Relaxed structures: P4/nmm LaSF(101) on Pm-3m SrTiO3(100)

1 cell of LaSF(101) on 2 of SrTiO3(100), with [010] along [010]; the film is strained by −2.7% and −3.4% in the plane and +2.9% along its normal. The learned potential PET-MAD placed the film on the substrate, for up to three pairs of terminations. DFT then relaxed up to 6 Å on each side of the interface, with the rest of the substrate held and the rest of the film rigid, and the same atoms of each slab alone.

The interface (12 F, 12 La, 30 O, 12 S, 10 Sr and 10 Ti atoms), relaxed in r2SCAN+rVV10:
86
Lattice="3.902 0 0 0 7.804 0 0 0 53.76" pbc="T T F"
O 1.948 1.948 6.859
O 1.948 5.85 6.859
Sr 0.004 0.002 7.068
Sr 0.004 3.904 7.068
O 3.901 1.949 8.806
Ti 1.952 1.952 8.76
O 1.95 3.9 8.805
Ti 1.952 5.854 8.76
O 3.901 5.851 8.806
O 1.95 7.802 8.805
Sr 0.002 0.001 10.813
O 1.95 1.949 10.771
Sr 0.002 3.903 10.813
O 1.95 5.851 10.771
O 1.951 0 12.706
O 0 1.951 12.706
Ti 1.951 1.951 12.706
O 1.951 3.902 12.706
O 0 5.853 12.706
Ti 1.951 5.853 12.706
Sr 0 0 14.657
O 1.951 1.951 14.657
Sr 0 3.902 14.657
O 1.951 5.853 14.657
O 1.951 0 16.608
O 0 1.951 16.608
Ti 1.951 1.951 16.608
O 1.951 3.902 16.608
O 0 5.853 16.608
Ti 1.951 5.853 16.608
Sr 0 0 18.559
O 1.951 1.951 18.559
Sr 0 3.902 18.559
O 1.951 5.853 18.559
O 1.96 7.801 20.395
Ti 1.93 1.914 20.502
O 0.012 1.968 20.482
O 0.008 5.854 20.524
Ti 1.927 5.854 20.498
O 1.957 3.922 20.6
O 1.982 1.737 22.418
Sr 3.872 3.845 22.474
O 1.957 6.124 22.497
Sr 3.88 7.782 22.463
O 1.945 3.967 24.064
O 0.036 1.923 24.182
Ti 1.837 1.849 24.342
Ti 1.891 5.753 24.338
O 0.026 5.863 24.454
O 1.962 0.073 24.962
F 2.017 5.593 26.516
S 2.055 2.608 26.57
La 2.045 0.107 27.489
La 0.093 4.25 27.529
F 0.089 6.635 28.134
S 0.096 1.717 29.063
S 2.046 4.597 29.689
F 2.047 7.53 30.291
La 0.096 6.247 31.096
La 2.048 2.106 31.222
F 0.097 0.768 32.046
S 0.097 3.798 32.626
S 2.048 6.523 33.285
F 2.047 1.755 33.874
La 0.096 0.38 34.65
La 2.048 4.117 34.848
F 0.097 2.746 35.635
S 0.097 5.776 36.216
S 2.048 0.696 36.874
F 2.047 3.732 37.464
La 0.096 2.357 38.24
La 2.048 6.094 38.437
F 0.097 4.723 39.225
S 0.097 7.753 39.805
S 2.048 2.674 40.464
F 2.047 5.71 41.053
La 0.096 4.322 41.829
La 2.047 0.27 42.039
F 0.096 6.676 42.815
S 0.095 1.879 43.429
S 2.046 4.611 44.012
F 2.044 7.581 44.782
La 0.093 6.225 45.356
La 2.046 2.253 45.731
F 0.091 0.646 46.425
S 0.094 3.951 46.919

The strained slab of P4/nmm LaSF(101) alone (12 F, 12 La and 12 S atoms), relaxed in r2SCAN+rVV10:
36
Lattice="3.902 0 0 0 7.804 0 0 0 34.56" pbc="T T F"
S 2.059 2.445 6.919
F 2.059 5.734 7.4
La 0.108 4.137 8.106
La 2.059 0.161 8.473
F 0.108 6.627 9.025
S 0.108 1.78 9.813
S 2.059 4.536 10.401
F 2.059 7.539 11.017
La 0.108 6.168 11.793
La 2.059 2.092 12.007
F 0.108 0.725 12.78
S 0.108 3.754 13.361
S 2.06 6.479 14.019
F 2.059 1.711 14.608
La 0.108 0.336 15.385
La 2.059 4.073 15.582
F 0.108 2.702 16.37
S 0.108 5.732 16.95
S 2.06 0.652 17.609
F 2.059 3.688 18.198
La 0.108 2.313 18.974
La 2.059 6.05 19.172
F 0.108 4.679 19.959
S 0.108 7.709 20.54
S 2.06 2.63 21.198
F 2.059 5.666 21.788
La 0.107 4.278 22.564
La 2.058 0.226 22.774
F 0.107 6.632 23.549
S 0.106 1.835 24.164
S 2.058 4.567 24.746
F 2.056 7.537 25.517
La 0.105 6.181 26.091
La 2.057 2.21 26.465
F 0.103 0.603 27.16
S 0.105 3.907 27.653

The interface (12 F, 12 La, 30 O, 12 S, 10 Sr and 10 Ti atoms), relaxed in r2SCAN+rVV10:
86
Lattice="3.902 0 0 0 7.804 0 0 0 53.76" pbc="T T F"
O 1.989 0.035 6.618
O 0.046 1.979 6.625
O 1.989 3.937 6.618
O 0.046 5.881 6.625
Ti 1.89 1.905 6.712
Ti 1.89 5.806 6.712
Sr 3.867 3.886 8.452
Sr 3.867 7.787 8.452
O 1.97 1.957 8.553
O 1.97 5.859 8.553
O 1.979 0.001 10.504
Ti 1.908 1.948 10.521
O 0.022 1.952 10.503
O 1.979 3.902 10.504
Ti 1.908 5.85 10.521
O 0.022 5.854 10.503
Sr 0 0 12.442
O 1.951 1.951 12.442
Sr 0 3.902 12.442
O 1.951 5.853 12.442
O 1.951 0 14.393
O 0 1.951 14.393
Ti 1.951 1.951 14.393
O 1.951 3.902 14.393
O 0 5.853 14.393
Ti 1.951 5.853 14.393
Sr 0 0 16.344
O 1.951 1.951 16.344
Sr 0 3.902 16.344
O 1.951 5.853 16.344
O 1.951 0 18.295
O 0 1.951 18.295
Ti 1.951 1.951 18.295
O 1.951 3.902 18.295
O 0 5.853 18.295
Ti 1.951 5.853 18.295
Sr 0.001 0.001 20.2
O 1.952 1.971 20.229
Sr 0.001 3.896 20.194
O 1.953 5.843 20.251
O 1.953 7.801 22.139
O 0.001 1.939 22.164
Ti 1.954 1.919 22.235
O 1.952 3.915 22.224
O 0.003 5.863 22.216
Ti 1.955 5.869 22.25
Sr 0.001 3.872 23.84
Sr 0.006 7.792 23.98
O 1.953 1.879 24.134
O 1.96 5.987 24.217
S 0.026 4.222 26.578
F 0.025 7.583 26.588
La 1.976 5.998 27.347
La 0.031 1.911 27.946
F 1.981 0.594 28.325
S 1.982 3.594 29.232
S 0.031 6.399 29.719
F 0.032 1.55 30.441
La 1.984 0.172 31.199
La 0.033 3.931 31.388
F 1.984 2.561 32.178
S 1.984 5.59 32.758
S 0.034 0.511 33.416
F 0.033 3.547 34.006
La 1.984 2.172 34.782
La 0.034 5.909 34.98
F 1.984 4.538 35.767
S 1.984 7.568 36.348
S 0.034 2.488 37.006
F 0.033 5.524 37.595
La 1.984 4.149 38.372
La 0.034 0.083 38.569
F 1.984 6.516 39.357
S 1.984 1.741 39.937
S 0.034 4.466 40.596
F 0.033 7.502 41.185
La 1.984 6.115 41.961
La 0.032 2.062 42.171
F 1.983 0.664 42.947
S 1.982 3.671 43.561
S 0.032 6.404 44.144
F 0.03 1.569 44.914
La 1.981 0.214 45.488
La 0.032 4.046 45.862
F 1.979 2.439 46.557
S 1.981 5.743 47.051
